Relaxed structures from a DFT study of these cases, among others:
- the reaction AlI* + F* + HI(g) → AlI2* + HF(g) at a top Al atom (originally bonded to 2 O and 2 F) on amorphous Al2O3 with 7.2 F per nm²
- the reaction AlI2* + F* → Al vacancy + AlFI2(g) at a top Al atom (originally bonded to 2 O and 2 F) on amorphous Al2O3 with 7.2 F per nm²
- the reaction Al* + 3 F* → Al vacancy + AlF3(g) at a top Al atom (originally bonded to 2 O and 2 F) on amorphous Al2O3 with 7.2 F per nm²
- the reaction Al* + 3 F* + 2 HI(g) → Al vacancy + AlFI2(g) + 2 HF(g) at a top Al atom (originally bonded to 2 O and 2 F) on amorphous Al2O3 with 7.2 F per nm²
- gaseous AlFI2
- the reaction AlI* + F* + SiI4(g) → AlI2* + SiFI3(g) at a top Al atom (originally bonded to 2 O and 2 F) on amorphous Al2O3 with 7.2 F per nm²
- the reaction Al* + 3 F* + 2 SiI4(g) → Al vacancy + AlFI2(g) + 2 SiFI3(g) at a top Al atom (originally bonded to 2 O and 2 F) on amorphous Al2O3 with 7.2 F per nm²
- a top Al atom (originally bonded to 2 O and 2 F) carrying 1 I (the surface has 1 F fewer) on amorphous Al2O3 with 7.2 F per nm²

They can include metastable forms and reference structures, such as a clean host or a free molecule. Learned potentials proposed many of the starting structures, and made any amorphous part.

A slab (Al36F6H6I2O53), relaxed in r2SCAN+rVV10 with the first 52 atoms held:
103
Lattice="10.3634 0 0 -0.0736 10.699 0 0 0 30" pbc="T T F"
H 0.559 4.656 6
H 9.607 0.713 6.199
H 5.632 10.403 6.731
O 0.467 5.129 6.829
O 9.748 10.666 6.761
H 9.216 6.821 7.071
O 5.081 10.394 7.52
H 5.85 3.325 7.611
H 1.074 0.032 7.696
O 8.667 6.339 7.703
O 9.895 2.857 7.856
O 7.309 9.059 7.923
O 7.394 1.112 8.008
O 5.21 2.731 8.013
O 2.407 3.369 8.13
Al 9.449 4.684 8.081
Al 1.776 5.05 8.104
O 2.843 6.349 8.106
Al 8.641 10.293 8.097
O 1.708 0.529 8.281
Al 1.059 2.227 8.485
Al 5.694 1.061 8.626
O 7.882 4.029 8.639
O 9.609 8.793 8.656
Al 8.473 2.212 8.85
Al 5.698 9.097 8.78
Al 8.071 7.672 8.858
O 3.776 9.044 9.201
Al 3.864 3.176 9.336
O 0.419 4.942 9.326
O 9.387 0.712 9.424
Al 3.141 7.388 9.432
O 4.031 1.361 9.509
O 6.329 7.542 9.528
Al 2.936 10.63 9.5
O 5.972 10.427 9.972
Al 6.879 4.149 10.114
O 0.801 2.328 10.245
O 5.134 4.168 10.174
Al 10.305 8.272 10.16
O 1.593 7.613 10.329
O 9.011 7.104 10.36
O 7.605 2.534 10.503
O 2.728 4.054 10.619
Al 0.226 0.58 10.739
O 4.096 6.629 10.674
Al 0.954 4.024 10.781
O 1.936 10.629 10.955
O 7.274 5.504 11.122
Al 5.875 6.843 11.183
O 9.971 9.604 11.252
Al 4.009 4.947 11.604
Al 5.907 10.105 11.645
Al 8.889 5.884 11.681
O 10.032 4.478 11.907
Al 1.985 7.344 12.041
Al 8.075 1.846 12.08
O 9.793 1.3 12.228
O 6.323 8.455 12.218
O 2.364 5.747 12.422
O 4.431 10.579 12.548
O 6.951 0.56 12.555
O 5.286 5.877 12.577
O 0.324 7.505 12.72
Al 2.597 10.458 12.689
Al 10.043 9.188 12.94
O 2.791 8.568 13.054
O 2.343 1.568 13.168
O 8.012 3.174 13.215
O 3.73 3.958 13.178
O 8.704 5.891 13.496
Al 0.629 1.317 13.58
O 0.899 10.274 13.585
Al 9.595 4.108 13.761
Al 5.518 0.526 13.914
Al 7.02 8.595 13.939
O 8.745 8.63 13.891
Al 2.433 4.945 14.03
O 5.482 2.268 14.12
Al 3.648 2.449 14.08
Al 5.195 5.927 14.289
Al 10.161 6.776 14.317
O 0.669 5.182 14.373
O 10.302 2.542 14.584
Al 6.934 3.141 14.651
Al 2.862 7.926 14.729
O 3.508 6.27 14.791
O 6.5 7.123 14.759
O 6.437 10.065 14.847
F 3.919 0.738 14.873
O 6.218 4.717 15.054
Al 7.713 5.777 15.079
F 2.693 3.455 15.233
F 1.161 7.689 15.172
O 8.603 4.22 15.404
O 7.672 1.874 15.732
F 3.672 8.932 15.731
F 9.076 6.741 15.778
Al 9.267 2.677 16.057
Al 7.284 0.21 16.277
I 9.589 10.197 16.831
F 9.921 2.838 17.549
I 5.686 0.239 18.17
